Relaxed point defects in La2GaN3 (C2/c)

Each is one defect in a periodic cell, named by the atoms that it adds and removes. Nearby atoms may have rearranged, and its site needn't be the most stable one. Unless it was free, the lattice is the bulk crystal's, which may come from another functional.

N in place of one La atom (Ga12La23N37, charge -6), relaxed in r2SCAN:
72
Lattice="-8.5699 -5.4662 -0.004 -8.5699 5.4662 -0.004 0.7349 0 -11.9702" pbc="T T T"
N -6.604 -4.378 -11.687
N -9.377 1.027 -11.687
N -3.679 1.096 -11.701
La -9.254 -4.32 -11.094
La -12.07 1.122 -11.085
La -6.387 1.205 -11.079
N -8.856 -1.988 -10.495
N -6.045 3.557 -10.464
N -3.272 -1.92 -10.393
La -6.401 -2.249 -10.203
La -12.099 -2.262 -10.072
Ga -3.545 0.002 -10.07
La -9.336 3.154 -10.127
Ga -9.246 -0.11 -10.042
Ga -15.007 0.004 -10.042
N -8.16 5.253 -9.159
N -10.903 -0.075 -9.096
N -5.137 0.307 -9.086
N -13.678 1.078 -9.131
N -8.051 1.124 -9.09
N -2.268 1.106 -9.088
Ga -1.17 -0.121 -7.99
Ga -12.511 0.034 -7.976
Ga -6.729 0.144 -8.019
La -4.024 -2.367 -7.753
N -6.855 -1.737 -7.796
La -6.769 3.408 -7.726
N -9.96 3.42 -7.634
La -9.066 -2.649 -7.497
N -12.917 -1.834 -7.547
La -9.643 1.047 -6.94
La -3.927 1.205 -6.927
N -12.094 1.156 -6.432
N -6.672 1.19 -6.391
N -1.634 0.777 -6.329
N -4.148 -1.155 -5.679
N -10.033 -1.064 -5.697
N -8.04 -3.188 -5.556
N -7.03 4.21 -5.523
La -6.688 -1.505 -5.243
La -9.557 4.297 -5.154
La -12.518 -1.067 -5.124
N -3.849 1.987 -4.47
N -9.333 1.88 -4.417
La -9.79 -3.246 -4.24
La -6.78 2.157 -4.244
La -12.257 2.294 -4.189
Ga -15.322 0.036 -4.128
Ga -9.611 -0.049 -4.085
Ga -3.975 0.028 -4.111
N -5.793 -3.794 -3.987
N -2.609 -0.97 -3.086
N -8.341 -1.099 -3.017
N -11.2 -0.037 -2.968
N -8.293 -5.326 -2.94
N -14.1 -1.141 -2.906
N -5.437 0.022 -2.878
Ga -12.823 0.022 -1.956
Ga -7.104 -0.006 -1.966
Ga -1.372 0.033 -1.973
La -6.961 -3.247 -1.921
La -9.904 2.2 -1.788
La -4.236 2.283 -1.826
N -7.465 1.93 -1.58
N -10.329 -3.532 -1.546
N -12.966 1.967 -1.428
La -9.943 -1.209 -0.937
La -4.228 -1.143 -0.931
La -7.103 4.318 -0.936
N -6.928 -1.091 -0.355
N -9.845 4.314 -0.403
N -12.619 -1.107 -0.317

N in place of one La atom (Ga12La23N37, charge +1, atomic moments summing to 0.8 μB), loosely relaxed in r2SCAN:
72
Lattice="-8.5699 -5.4662 -0.004 -8.5699 5.4662 -0.004 0.7349 0 -11.9702" pbc="T T T"
N -6.054 -4.204 -11.912
N -3.703 1.056 -11.667
N -9.441 1.12 -11.629
La -9.427 -4.297 -11.101
La -6.432 1.228 -11.079
La -11.935 1.07 -10.957
N -3.223 -1.981 -10.484
N -6.061 3.574 -10.47
N -8.917 -1.95 -10.429
La -12.159 -2.295 -10.171
La -9.274 3.259 -10.206
La -6.489 -2.219 -10.149
Ga -3.585 -0.062 -10.056
Ga -9.22 -0.026 -10.024
Ga -14.911 -0.128 -9.884
N -8.053 -5.325 -9.183
N -5.191 -0.18 -9.027
N -10.87 -0.081 -9.007
N -13.704 1.072 -9.044
N -8.011 1.084 -8.969
N -2.354 1.06 -9.011
Ga -1.03 0.02 -7.986
Ga -12.473 -0.041 -7.928
Ga -6.754 -0.026 -7.925
La -3.862 -2.253 -7.823
La -9.58 -2.268 -7.744
La -6.738 3.141 -7.686
N -9.917 3.557 -7.652
N -12.806 -1.961 -7.562
N -7.12 -1.926 -7.547
La -6.798 -4.3 -6.881
La -9.662 1.167 -6.907
La -3.887 1.126 -6.848
N -9.393 -4.359 -6.379
N -12.333 1.116 -6.364
N -6.525 1.101 -6.334
N -4.046 -1.12 -5.656
N -6.944 4.359 -5.688
N -9.885 -1.061 -5.64
La -12.472 -1.231 -5.112
La -9.714 4.323 -5.121
La -6.832 -1.136 -5.035
N -6.558 -3.524 -4.578
N -9.338 1.986 -4.503
N -3.537 1.889 -4.411
La -12.686 2.228 -4.247
La -6.888 2.302 -4.17
Ga -15.413 0.065 -4.057
Ga -9.746 0.105 -4.066
La -9.445 -3.225 -4.025
Ga -3.948 -0.02 -4.014
N -14.133 -1.089 -3.053
N -8.53 5.292 -3.141
N -8.519 -0.933 -3.018
N -5.602 0.087 -3.019
N -11.364 0.385 -3.004
N -2.82 -1.172 -2.865
Ga -12.838 -0.168 -1.967
Ga -1.492 -0.009 -1.953
Ga -7.225 0.059 -1.986
La -4.234 2.19 -1.857
La -9.921 2.312 -1.865
N -10.386 -3.546 -1.607
N -7.488 2.026 -1.602
N -13.609 1.714 -1.469
La -7.203 4.356 -1.037
La -9.894 -1.196 -0.897
La -4.613 -1.16 -0.918
N -6.062 -3.5 -0.715
N -12.578 -1.172 -0.356
N -7.06 -0.843 -0.253
N -9.648 4.461 -0.327

N in place of one La atom (Ga12La23N37, charge -1, atomic moments summing to 0.7 μB), loosely relaxed in r2SCAN:
72
Lattice="-8.5699 -5.4662 -0.004 -8.5699 5.4662 -0.004 0.7349 0 -11.9702" pbc="T T T"
N -3.774 1.051 -11.66
N -9.479 1.124 -11.64
N -6.705 -4.36 -11.461
La -9.2 -4.334 -11.099
La -6.428 1.277 -11.113
La -12.06 1.068 -10.947
N -3.317 -1.985 -10.46
N -8.924 -1.935 -10.431
N -5.959 3.575 -10.412
La -6.463 -2.254 -10.278
La -12.113 -2.313 -10.176
La -9.354 3.218 -10.171
Ga -14.975 -0.03 -9.958
Ga -9.237 -0.015 -10.042
Ga -3.57 -0.036 -10.038
N -10.889 -0.029 -9.034
N -2.265 1.038 -9.034
N -8.015 1.092 -8.984
N -5.1 -0.019 -8.89
N -13.698 1.072 -8.932
N -7.996 5.202 -8.913
Ga -12.459 -0.038 -7.909
Ga -6.759 -0.023 -7.928
Ga -1.048 -0.042 -7.933
La -3.949 -2.264 -7.82
La -6.677 3.181 -7.783
La -9.561 -2.262 -7.74
N -10.058 3.508 -7.584
N -12.734 -1.965 -7.54
N -7.118 -1.929 -7.54
La -6.804 -4.33 -6.895
La -3.87 1.122 -6.873
La -9.641 1.184 -6.901
N -9.433 -4.362 -6.353
N -12.264 1.087 -6.319
N -6.606 1.089 -6.302
N -6.912 4.359 -5.677
N -9.843 -1.086 -5.638
N -4.102 -1.105 -5.629
La -12.451 -1.236 -5.114
La -9.746 4.317 -5.097
La -6.805 -1.131 -5.045
N -6.498 -3.541 -4.592
N -9.353 1.994 -4.498
N -3.538 1.91 -4.393
La -12.618 2.221 -4.29
La -6.896 2.328 -4.17
Ga -15.398 0.062 -4.051
Ga -9.704 0.095 -4.075
La -9.462 -3.227 -4.016
Ga -3.965 0.007 -4.008
N -8.539 5.316 -3.151
N -14.117 -1.062 -3.032
N -8.483 -0.937 -3.021
N -5.594 0.149 -2.989
N -11.316 0.34 -3.036
N -2.827 -1.15 -2.884
Ga -12.743 -0.243 -2.001
Ga -1.509 -0.014 -1.953
Ga -7.218 0.072 -1.959
N -5.977 -3.358 -1.83
La -4.258 2.191 -1.826
La -9.876 2.322 -1.822
N -10.394 -3.552 -1.602
N -7.504 2.044 -1.593
N -13.447 1.721 -1.534
La -9.853 -1.215 -0.886
La -4.601 -1.126 -0.888
La -7.193 4.609 -0.938
N -12.56 -1.143 -0.348
N -7.033 -0.863 -0.255
N -9.723 4.405 -0.325

N in place of one La atom (Ga12La23N37, charge -3, atomic moments summing to 0.7 μB), loosely relaxed in r2SCAN:
72
Lattice="-8.5699 -5.4662 -0.004 -8.5699 5.4662 -0.004 0.7349 0 -11.9702" pbc="T T T"
N -14.262 1.361 -11.955
N -3.689 1.127 -11.677
N -9.305 1.091 -11.649
N -6.944 -4.354 -11.529
La -12.004 1.13 -11.152
La -9.355 -4.306 -11.131
La -6.465 1.273 -11.141
N -6.04 3.606 -10.499
N -8.928 -1.954 -10.406
N -3.29 -1.918 -10.421
La -6.405 -2.231 -10.319
La -12.157 -2.252 -10.224
La -9.37 3.225 -10.172
Ga -9.233 -0.034 -10.052
Ga -3.598 0.006 -10.08
Ga -15.03 -0.074 -9.93
N -10.872 -0.045 -9.022
N -5.154 0.041 -8.957
N -13.766 1.057 -9.012
N -8.039 1.1 -8.966
N -2.306 1.073 -9.007
N -8.07 5.198 -8.966
Ga -12.49 -0.025 -7.969
Ga -6.776 -0.01 -7.94
Ga -1.085 -0.017 -7.932
La -9.538 -2.25 -7.803
La -3.954 -2.242 -7.831
La -6.716 3.17 -7.752
N -12.804 -1.951 -7.599
N -7.063 -1.938 -7.584
N -10.067 3.534 -7.573
La -6.799 -4.31 -6.889
La -9.688 1.179 -6.922
La -3.895 1.176 -6.912
N -9.423 -4.35 -6.356
N -12.303 1.101 -6.373
N -6.612 1.121 -6.311
N -9.724 -1.064 -5.731
N -4.123 -1.088 -5.661
N -6.923 4.372 -5.668
La -12.481 -1.192 -5.079
La -6.79 -1.124 -5.069
La -9.743 4.331 -5.091
N -6.484 -3.509 -4.608
N -3.535 1.941 -4.469
N -9.427 1.982 -4.453
La -12.625 2.247 -4.202
La -6.924 2.34 -4.153
La -9.522 -3.174 -4.06
Ga -9.657 0.056 -4.101
Ga -3.957 0.056 -4.059
Ga -15.399 0.115 -4.035
N -8.528 5.347 -3.152
N -8.369 -0.93 -3.072
N -11.217 -0.351 -3.099
N -2.774 -1.07 -3.005
N -14.114 -0.952 -3.016
N -5.558 0.165 -3.03
Ga -12.723 -0.002 -1.972
Ga -1.503 0.001 -1.975
Ga -7.159 0.101 -1.982
La -10.018 2.322 -1.794
La -4.226 2.288 -1.838
N -12.591 1.911 -1.658
N -10.374 -3.554 -1.61
N -7.443 2.065 -1.62
La -4.578 -1.304 -0.99
La -9.825 -1.225 -0.962
La -7.173 4.523 -0.988
N -12.547 -1.137 -0.365
N -9.84 4.364 -0.36
N -7.025 -0.859 -0.294

N in place of one La atom (Ga12La23N37, charge -5, atomic moments summing to 0.8 μB), relaxed in r2SCAN:
72
Lattice="-8.5699 -5.4662 -0.004 -8.5699 5.4662 -0.004 0.7349 0 -11.9702" pbc="T T T"
N -6.613 -4.385 -11.671
N -9.377 1.026 -11.689
N -3.675 1.099 -11.674
La -9.251 -4.327 -11.101
La -12.049 1.135 -11.075
La -6.374 1.193 -11.083
N -8.884 -1.99 -10.477
N -6.029 3.555 -10.466
N -3.229 -1.927 -10.39
La -6.414 -2.25 -10.144
La -12.116 -2.248 -10.105
Ga -3.53 -0.005 -10.054
La -9.303 3.167 -10.132
Ga -9.233 -0.085 -10.042
Ga -14.989 0.004 -10.035
N -8.149 5.241 -9.171
N -5.138 0.167 -9.066
N -13.652 1.077 -9.12
N -2.269 1.103 -9.056
N -8.036 1.165 -9.097
N -10.861 -0.088 -9.047
Ga -1.11 -0.084 -7.972
Ga -12.487 0.036 -7.96
Ga -6.746 0.157 -8.017
La -3.922 -2.35 -7.763
N -7.058 -1.704 -7.806
La -9.314 -2.509 -7.657
La -6.743 3.43 -7.708
N -9.949 3.459 -7.585
N -12.873 -1.851 -7.537
La -9.609 1.073 -6.917
La -3.953 1.183 -6.917
N -12.081 1.155 -6.404
N -6.638 1.21 -6.405
N -1.56 0.866 -6.31
N -8.177 -3.457 -5.792
N -4.215 -1.156 -5.688
N -9.986 -1.079 -5.671
N -6.972 4.211 -5.5
La -6.799 -1.72 -5.37
La -12.524 -1.071 -5.124
La -9.483 4.318 -5.107
N -3.826 1.973 -4.473
N -9.298 1.89 -4.42
La -9.851 -3.217 -4.214
La -6.755 2.119 -4.241
La -12.298 2.293 -4.169
Ga -9.586 -0.037 -4.073
Ga -4.006 0 -4.109
Ga -15.304 0.071 -4.118
N -5.922 -3.655 -4.032
N -8.303 -1.133 -3.059
N -2.608 -0.997 -3.107
N -8.304 -5.327 -2.963
N -11.175 -0.032 -2.96
N -14.082 -1.081 -2.914
N -5.399 0.082 -2.811
Ga -7.095 -0.025 -1.966
Ga -1.377 0.029 -1.988
La -6.962 -3.236 -1.866
Ga -12.794 0.02 -1.932
La -9.897 2.205 -1.796
La -4.25 2.28 -1.815
N -10.343 -3.535 -1.567
N -7.464 1.922 -1.574
N -12.974 1.962 -1.448
La -9.93 -1.204 -0.926
La -4.204 -1.139 -0.919
La -7.11 4.323 -0.93
N -9.842 4.321 -0.413
N -12.598 -1.101 -0.306
N -6.95 -1.101 -0.339

N in place of one Ga atom (Ga11La24N37, charge +2), loosely relaxed in r2SCAN:
72
Lattice="-8.5699 -5.4662 -0.004 -8.5699 5.4662 -0.004 0.7349 0 -11.9702" pbc="T T T"
N -6.631 -4.334 -11.603
N -3.846 1.15 -11.591
N -9.26 1.141 -11.548
La -6.468 1.211 -11.202
La -9.216 -4.294 -11.062
La -12.154 1.188 -11.036
N -8.944 -1.96 -10.389
N -6.096 3.538 -10.404
N -3.415 -1.869 -10.337
La -12.179 -2.232 -10.176
La -9.37 3.247 -10.177
Ga -3.555 0.019 -10.078
La -6.492 -2.195 -10.046
Ga -9.243 -0.083 -10.045
Ga -14.995 0.003 -10.032
N -13.692 1.039 -8.995
N -8.05 5.349 -8.989
N -10.765 0.125 -8.948
N -7.726 0.957 -8.886
N -2.393 0.99 -8.943
N -5.556 0.059 -8.793
N -6.601 0.607 -8.174
Ga -1.075 -0.072 -7.907
Ga -12.405 -0.004 -7.927
La -9.541 -2.313 -7.753
La -6.69 3.336 -7.825
La -3.831 -2.292 -7.73
N -12.792 -1.911 -7.557
N -7.213 -2.219 -7.468
N -9.944 3.47 -7.545
La -6.73 -4.389 -6.907
N -6.577 0.971 -6.881
La -9.571 1.116 -6.876
La -3.844 1.169 -6.844
N -9.56 -4.439 -6.299
N -12.243 1.117 -6.32
N -4.183 -1.091 -5.652
N -9.82 -1.124 -5.636
N -6.99 4.288 -5.577
La -6.799 -1.231 -5.311
La -12.435 -1.135 -5.072
La -9.569 4.267 -5.069
N -6.441 -3.534 -4.435
N -9.163 1.869 -4.438
N -3.63 1.946 -4.441
La -9.677 -3.24 -4.171
La -12.578 2.271 -4.161
Ga -15.349 0.013 -4.022
Ga -9.605 -0.016 -4.027
Ga -3.947 0.004 -4.04
La -6.782 2.274 -4.036
N -14.085 -1.071 -2.959
N -8.37 -1.146 -3.01
N -2.681 -1.095 -3.006
N -5.515 0.15 -2.956
N -8.38 -5.423 -2.945
N -11.2 0.105 -2.939
Ga -7.149 -0.014 -1.992
Ga -12.83 0.043 -1.915
Ga -1.451 0.008 -1.935
La -7.1 -3.189 -1.802
La -9.953 2.266 -1.837
La -4.207 2.285 -1.806
N -10.348 -3.532 -1.55
N -7.486 1.973 -1.628
N -13.181 1.965 -1.533
La -9.972 -1.167 -0.925
La -4.352 -1.136 -0.926
La -7.153 4.365 -0.899
N -7.002 -1.066 -0.334
N -12.651 -1.046 -0.294
N -9.89 4.372 -0.305

N in place of one Ga atom (Ga11La24N37, charge -2), loosely relaxed in r2SCAN:
72
Lattice="-8.5699 -5.4662 -0.004 -8.5699 5.4662 -0.004 0.7349 0 -11.9702" pbc="T T T"
N -9.522 1.082 -11.716
N -3.63 1.102 -11.68
N -6.602 -4.371 -11.63
La -9.172 -4.293 -11.102
La -12.151 1.171 -11.108
La -6.39 1.152 -10.956
N -3.251 -1.957 -10.452
N -8.883 -1.879 -10.413
N -6.002 3.531 -10.445
La -12.123 -2.256 -10.187
La -9.36 3.239 -10.182
Ga -3.519 -0.01 -10.052
La -6.451 -2.092 -9.95
Ga -14.966 -0.017 -10.032
Ga -9.271 0.048 -10.044
N -2.192 1.082 -9.055
N -8.14 1.336 -9.118
N -10.903 -0.048 -9.038
N -5.107 -0.002 -8.989
N -13.722 1.083 -9.014
N -7.984 5.253 -8.982
Ga -12.496 -0.05 -7.972
Ga -1.019 -0.047 -7.954
La -9.533 -2.301 -7.81
La -3.899 -2.255 -7.828
La -6.746 3.068 -7.845
N -12.773 -1.966 -7.6
N -10.059 3.538 -7.566
N -7.194 -2.261 -7.514
La -9.715 1.134 -7.012
La -3.815 1.124 -6.995
La -6.727 -4.458 -6.91
N -7.386 1.085 -6.458
N -9.47 -4.432 -6.339
N -12.365 1.056 -6.35
N -6.16 1.131 -6.25
N -9.866 -1.151 -5.665
N -4.116 -1.178 -5.651
N -7.022 4.278 -5.606
La -6.808 -1.186 -5.386
La -12.459 -1.226 -5.133
La -9.622 4.252 -5.121
N -3.553 1.904 -4.471
N -6.473 -3.555 -4.443
N -9.263 1.904 -4.427
La -9.63 -3.228 -4.227
La -12.61 2.233 -4.22
Ga -9.622 -0.008 -4.079
Ga -3.955 -0.008 -4.076
Ga -15.364 0.001 -4.049
La -6.829 2.33 -3.961
N -14.105 -1.105 -2.995
N -8.354 -1.075 -3.03
N -2.693 -1.087 -2.999
N -11.247 0.049 -3.032
N 0.181 -0.001 -2.998
N -5.49 0.211 -2.94
Ga -12.842 0.004 -1.966
Ga -7.126 0.025 -1.952
Ga -1.424 0.006 -1.968
La -7.114 -3.18 -1.78
La -9.994 2.258 -1.829
La -4.136 2.255 -1.806
N -10.251 -3.516 -1.587
N -13.217 1.929 -1.596
N -7.515 1.967 -1.563
La -9.97 -1.12 -0.918
La -4.319 -1.145 -0.913
La -7.143 4.311 -0.87
N -12.641 -1.106 -0.361
N -9.785 4.378 -0.366
N -6.94 -1.069 -0.344

N in place of one Ga atom (Ga11La24N37, charge -4), loosely relaxed in r2SCAN:
72
Lattice="-8.5699 -5.4662 -0.004 -8.5699 5.4662 -0.004 0.7349 0 -11.9702" pbc="T T T"
N -9.609 1.024 -11.76
N -3.462 1.091 -11.699
N -6.59 -4.383 -11.638
La -9.217 -4.28 -11.098
La -12.139 1.162 -11.113
La -6.428 1.133 -10.944
N -5.996 3.533 -10.459
N -3.198 -2.013 -10.445
N -8.928 -1.91 -10.44
La -12.159 -2.265 -10.197
La -9.313 3.265 -10.191
Ga -3.483 -0.061 -10.096
Ga -9.311 0.031 -10.074
Ga -14.965 -0.022 -10.028
La -6.453 -2.111 -9.926
N -8.214 1.414 -9.271
N -5.141 -0.11 -9.216
N -10.861 -0.121 -8.976
N -2.269 1.02 -8.979
N -13.691 1.06 -9.017
N -8.004 5.244 -8.989
Ga -12.453 -0.049 -7.935
Ga -1.04 -0.049 -7.906
La -9.599 -2.366 -7.801
La -3.767 -2.358 -7.811
La -6.768 3.121 -7.747
N -7.285 -2.347 -7.6
N -12.874 -1.952 -7.583
N -9.978 3.492 -7.514
N -6.678 0.603 -7.107
La -4.308 1.009 -7.089
La -9.288 1.081 -6.993
La -6.727 -4.453 -6.899
N -9.385 -4.445 -6.299
N -12.382 1.064 -6.328
N -6.735 1.343 -5.946
N -9.738 -1.085 -5.697
N -4.207 -1.103 -5.674
N -7.047 4.359 -5.579
La -6.838 -1.163 -5.457
La -12.495 -1.263 -5.117
La -9.638 4.299 -5.094
N -6.43 -3.514 -4.438
N -3.49 1.938 -4.401
N -9.434 1.971 -4.346
La -9.614 -3.21 -4.225
La -12.577 2.239 -4.224
Ga -9.638 0.035 -4.072
Ga -3.971 0.052 -4.078
Ga -15.36 0.052 -4.042
La -6.91 2.353 -4.005
N -11.274 -0.084 -3.058
N -8.384 -5.371 -2.998
N -14.117 -1.063 -2.993
N -8.355 -1.029 -3.031
N -2.695 -1.045 -3.018
N -5.422 0.225 -2.817
Ga -12.847 0.003 -1.967
Ga -1.416 0.035 -1.975
Ga -7.121 0.042 -1.942
La -7.109 -3.172 -1.78
La -10.016 2.268 -1.815
La -4.131 2.27 -1.842
N -10.223 -3.49 -1.585
N -13.176 1.932 -1.611
N -7.555 1.949 -1.485
La -9.956 -1.123 -0.929
La -4.307 -1.13 -0.941
La -7.151 4.301 -0.869
N -12.694 -1.114 -0.353
N -6.949 -1.098 -0.363
N -9.776 4.387 -0.405

N in place of one Ga atom (Ga11La24N37, charge -6), relaxed in r2SCAN:
72
Lattice="-8.5699 -5.4662 -0.004 -8.5699 5.4662 -0.004 0.7349 0 -11.9702" pbc="T T T"
N -9.626 1.015 -11.791
N -6.57 -4.396 -11.652
N -3.508 1.094 -11.699
La -9.2 -4.28 -11.073
La -12.125 1.173 -11.108
La -6.387 1.129 -10.955
N -3.166 -1.993 -10.459
N -5.996 3.532 -10.465
N -8.924 -1.899 -10.444
La -12.137 -2.256 -10.159
La -9.277 3.258 -10.18
Ga -3.481 -0.054 -10.084
Ga -9.297 0.035 -10.096
Ga -14.958 -0.032 -10.023
La -6.443 -2.124 -9.892
N -8.17 1.402 -9.343
N -5.147 -0.147 -9.213
N -10.851 -0.063 -9.005
N -13.693 1.079 -9.036
N -2.256 1.062 -9.023
N -8.042 5.363 -9.043
Ga -12.442 -0.013 -7.951
Ga -1.083 -0.034 -7.908
La -9.6 -2.37 -7.79
La -3.697 -2.315 -7.776
La -6.781 3.092 -7.712
N -7.277 -2.333 -7.587
N -12.827 -1.908 -7.617
N -9.904 3.483 -7.54
N -6.744 0.671 -7.133
La -4.368 1.006 -7.066
La -9.199 1.065 -6.988
La -6.733 -4.46 -6.913
N -9.348 -4.422 -6.314
N -12.452 1.061 -6.318
N -6.766 1.307 -5.913
N -9.803 -1.118 -5.678
N -4.188 -1.182 -5.626
N -7.082 4.345 -5.576
La -6.805 -1.137 -5.431
La -12.463 -1.282 -5.16
La -9.687 4.294 -5.102
N -6.49 -3.54 -4.401
N -3.481 1.903 -4.417
N -9.468 1.979 -4.326
La -9.577 -3.209 -4.241
La -12.621 2.224 -4.243
Ga -9.642 0.034 -4.081
Ga -3.997 0.032 -4.07
Ga -15.376 0.029 -4.044
La -6.918 2.352 -4.009
N -14.11 -1.067 -2.997
N -8.352 -1.019 -3.031
N -2.713 -1.04 -2.986
N -11.261 -0.116 -3.032
N 0.178 -0.001 -2.981
N -5.426 0.265 -2.796
Ga -12.847 0 -1.964
Ga -1.42 0.034 -1.964
Ga -7.125 0.045 -1.938
La -7.103 -3.183 -1.769
La -10.032 2.28 -1.827
La -4.121 2.273 -1.848
N -10.211 -3.493 -1.594
N -13.177 1.929 -1.601
N -7.565 1.946 -1.479
La -9.962 -1.122 -0.942
La -4.313 -1.131 -0.931
La -7.148 4.297 -0.868
N -12.7 -1.118 -0.35
N -6.933 -1.113 -0.373
N -9.769 4.392 -0.389

N in place of one Ga atom (Ga11La24N37, charge +3, atomic moments summing to 0.7 μB), loosely relaxed in r2SCAN:
72
Lattice="-8.5699 -5.4662 -0.004 -8.5699 5.4662 -0.004 0.7349 0 -11.9702" pbc="T T T"
N -6.63 -4.338 -11.608
N -3.846 1.143 -11.594
N -9.258 1.131 -11.541
La -6.472 1.204 -11.198
La -9.223 -4.297 -11.065
La -12.136 1.169 -11.03
N -8.929 -1.973 -10.364
N -6.104 3.53 -10.397
N -3.422 -1.872 -10.344
La -12.192 -2.236 -10.184
La -9.379 3.249 -10.175
La -6.455 -2.225 -10.124
Ga -3.558 0.016 -10.072
Ga -9.235 -0.093 -10.038
Ga -15.001 0.002 -10.028
N -13.7 1.02 -8.984
N -8.054 5.333 -8.989
N -10.762 0.085 -8.94
N -7.735 0.935 -8.877
N -2.396 1.006 -8.939
N -5.562 0.038 -8.784
N -6.608 0.58 -8.166
Ga -1.078 -0.067 -7.912
Ga -12.413 -0.009 -7.921
La -6.672 3.32 -7.857
La -9.618 -2.305 -7.762
La -3.87 -2.301 -7.723
N -12.758 -1.932 -7.559
N -7.078 -2.254 -7.487
N -9.96 3.487 -7.536
La -6.799 -4.382 -6.867
N -6.586 0.939 -6.869
La -9.586 1.143 -6.877
La -3.866 1.154 -6.841
N -9.511 -4.407 -6.317
N -12.243 1.11 -6.31
N -9.776 -1.112 -5.663
N -4.163 -1.094 -5.636
N -6.914 4.39 -5.637
La -6.768 -1.193 -5.165
La -12.455 -1.133 -5.077
La -9.611 4.283 -5.066
N -6.46 -3.498 -4.419
N -9.165 1.897 -4.437
N -3.621 1.949 -4.442
La -9.681 -3.225 -4.166
La -12.562 2.264 -4.153
Ga -15.346 0.045 -4.015
Ga -9.608 -0.002 -4.039
Ga -3.937 0.014 -4.033
La -6.796 2.304 -4.014
N -8.396 -5.445 -2.978
N -14.097 -1.062 -2.97
N -8.377 -1.136 -3.012
N -2.693 -1.09 -2.992
N -11.203 0.096 -2.956
N -5.568 0.15 -3.039
Ga -7.155 -0.007 -1.99
Ga -12.831 0.041 -1.921
Ga -1.45 0.01 -1.934
La -7.099 -3.191 -1.804
La -9.947 2.267 -1.825
La -4.211 2.283 -1.804
N -7.479 1.971 -1.625
N -10.346 -3.531 -1.55
N -13.174 1.962 -1.527
La -9.98 -1.164 -0.926
La -4.35 -1.142 -0.918
La -7.162 4.361 -0.896
N -6.985 -1.076 -0.351
N -12.649 -1.057 -0.307
N -9.877 4.37 -0.307

N in place of one Ga atom (Ga11La24N37, charge +1, atomic moments summing to 0.7 μB), loosely relaxed in r2SCAN:
72
Lattice="-8.5699 -5.4662 -0.004 -8.5699 5.4662 -0.004 0.7349 0 -11.9702" pbc="T T T"
N -6.628 -4.34 -11.616
N -9.253 1.132 -11.554
N -3.825 1.161 -11.59
La -6.463 1.212 -11.195
La -9.244 -4.306 -11.055
La -12.162 1.199 -11.028
N -8.966 -1.962 -10.376
N -6.063 3.553 -10.427
N -3.425 -1.85 -10.321
La -12.171 -2.221 -10.188
La -9.372 3.236 -10.166
La -6.51 -2.181 -9.998
Ga -9.215 -0.065 -10.008
Ga -15.003 0.002 -10.041
Ga -3.649 0.053 -10.011
N -10.784 0.173 -8.963
N -13.712 1.039 -8.987
N -8.067 5.319 -9.014
N -7.729 1.009 -8.929
N -2.383 1.01 -8.935
N -5.507 -0.002 -8.813
N -6.562 0.677 -8.197
Ga -1.079 -0.071 -7.911
Ga -12.411 -0.003 -7.927
La -6.674 3.285 -7.854
La -9.567 -2.331 -7.747
La -3.84 -2.295 -7.739
N -12.765 -1.915 -7.56
N -7.238 -2.261 -7.473
N -9.956 3.475 -7.54
La -6.748 -4.428 -6.896
La -9.542 1.121 -6.899
La -3.875 1.153 -6.851
N -6.591 0.972 -6.827
N -9.53 -4.448 -6.295
N -12.266 1.104 -6.31
N -9.821 -1.123 -5.639
N -4.19 -1.105 -5.644
N -6.998 4.267 -5.562
La -6.81 -1.23 -5.357
La -12.425 -1.141 -5.075
La -9.572 4.264 -5.075
N -9.168 1.872 -4.453
N -6.445 -3.548 -4.442
N -3.62 1.935 -4.448
La -9.662 -3.242 -4.17
La -12.591 2.267 -4.164
La -6.78 2.25 -4.098
Ga -15.348 0.003 -4.017
Ga -9.601 -0.012 -4.033
Ga -3.944 -0.006 -4.035
N -14.073 -1.07 -2.96
N -8.362 -1.135 -3.018
N -2.669 -1.099 -3.006
N -8.379 -5.408 -2.94
N -11.192 0.107 -2.939
N -5.486 0.161 -2.921
Ga -7.142 -0.007 -1.994
Ga -12.822 0.049 -1.914
Ga -1.449 0.01 -1.931
La -7.096 -3.181 -1.788
La -9.946 2.263 -1.835
La -4.218 2.286 -1.813
N -10.348 -3.527 -1.553
N -7.483 1.977 -1.641
N -13.179 1.971 -1.531
La -9.967 -1.161 -0.903
La -4.34 -1.119 -0.89
La -7.148 4.357 -0.909
N -7.005 -1.062 -0.336
N -12.635 -1.036 -0.297
N -9.901 4.369 -0.305
